Relaxed point defects in Ag2MgSiSe4 (I-42m)

Each is one defect in a periodic cell, named by the atoms that it adds and removes. Nearby atoms may have rearranged, and its site needn't be the most stable one. Unless it was free, the lattice is the bulk crystal's, which may come from another functional.

One Ag vacancy (Ag31Mg16Se64Si16, charge -1), relaxed in r2SCAN+rVV10:
127
Lattice="11.4856 11.4856 0 -11.4856 11.4856 0 0 11.4856 12.0343" pbc="T T T"
Si -2.862 8.575 0.017
Si 2.85 8.583 0.008
Si 8.622 8.629 0.009
Mg -5.742 11.466 0.005
Mg -0.006 11.463 -0.001
Mg 5.737 11.467 0.008
Si 8.622 14.339 0.035
Si -8.644 14.362 0.04
Mg -5.75 17.219 0.008
Mg -0.007 17.221 -0.001
Mg 5.724 17.22 0.004
Si 2.845 20.122 0.014
Mg 0.025 5.623 0.1
Mg 11.442 11.575 0.094
Se -1.589 7.254 1.38
Se 4.154 7.286 1.371
Se -4.163 9.898 1.363
Se 1.561 9.903 1.365
Se 7.345 9.945 1.379
Se -7.307 13.025 1.35
Se -1.566 13.05 1.351
Se 4.178 13.058 1.357
Se 10.035 13.284 1.45
Se -4.173 15.651 1.362
Se 1.571 15.658 1.357
Se 7.309 15.687 1.354
Se -1.554 18.808 1.361
Se 4.164 18.809 1.356
Se 1.595 21.459 1.382
Se 1.442 3.933 1.468
Ag 2.721 5.675 2.887
Ag 8.759 11.585 2.912
Ag -0.024 8.592 3.008
Ag 5.742 8.631 2.979
Ag -2.887 11.502 3.014
Ag 2.87 11.493 3.005
Ag -5.794 14.385 3.011
Ag -0.006 14.37 3.011
Ag 5.781 14.363 3.014
Ag -2.877 17.249 3.003
Ag 2.877 17.239 3.016
Ag 5.732 20.114 3.036
Ag 0.018 20.157 3.006
Ag 8.689 17.104 3.121
Ag 2.787 23.132 3.119
Se 7.084 12.762 4.635
Se 10.399 15.795 4.553
Se -7.12 15.947 4.635
Se 7.054 18.503 4.644
Se 4.398 21.69 4.647
Se 1.059 24.391 4.561
Se 1.316 7.045 4.657
Se -1.318 10.181 4.663
Se 4.441 10.185 4.661
Se -4.468 12.798 4.657
Se 1.291 12.784 4.663
Se -1.321 15.922 4.668
Se 4.436 15.91 4.663
Se -4.47 18.518 4.657
Se 1.286 18.526 4.66
Se -1.343 21.655 4.668
Mg 8.709 14.376 5.922
Mg 2.761 25.8 5.922
Mg 2.869 8.606 6.012
Si -0.01 11.478 6.022
Si 5.765 11.493 6.002
Mg -2.884 14.342 6.023
Mg 2.871 14.342 6.023
Si -5.781 17.201 6
Si -0.004 17.218 6.023
Si 5.757 17.206 6.013
Si 11.462 17.201 5.97
Mg -2.883 20.073 6.017
Mg 2.87 20.086 6.015
Mg 8.601 20.086 6.014
Si 0.006 22.98 5.979
Si 5.712 22.978 6.011
Se 7.088 15.894 7.331
Se 4.397 24.3 7.333
Se 1.302 10.181 7.374
Se -1.298 12.791 7.381
Se 4.462 12.794 7.368
Se -4.458 15.914 7.362
Se 1.303 15.914 7.377
Se -7.045 18.527 7.372
Se -1.296 18.524 7.384
Se 4.455 18.516 7.369
Se 10.175 18.519 7.351
Se -4.435 21.665 7.368
Se 1.313 21.672 7.352
Se 7.032 21.677 7.362
Se -1.309 24.254 7.367
Se 1.307 27.425 7.358
Ag 2.876 11.51 9.019
Ag 5.739 14.398 9.031
Ag -2.896 17.232 9.021
Ag 2.863 17.245 9.037
Ag 8.601 17.242 9.017
Ag -5.749 20.114 9.023
Ag 0.028 20.111 9.029
Ag 5.739 20.112 9.029
Ag 11.444 20.117 9.022
Ag -2.866 22.977 9.033
Ag 2.873 22.984 9.02
Ag 8.606 22.981 9.036
Ag 5.724 25.832 9.026
Ag -0.007 25.857 8.988
Ag 2.843 28.74 9.027
Ag -0.009 14.373 9.068
Se 1.567 13.041 10.689
Se -1.602 15.668 10.685
Se 4.153 15.663 10.702
Se 1.525 18.748 10.726
Se -4.194 18.793 10.685
Se 7.309 18.805 10.694
Se -7.325 21.401 10.679
Se -1.576 21.38 10.686
Se 4.149 21.385 10.689
Se 9.928 21.44 10.717
Se -4.189 24.537 10.678
Se 1.546 24.537 10.677
Se 7.295 24.531 10.699
Se -1.578 27.141 10.673
Se 4.151 27.144 10.672
Se 1.541 30.299 10.688
Si -2.878 25.836 12.031
Si 2.862 25.832 12.031
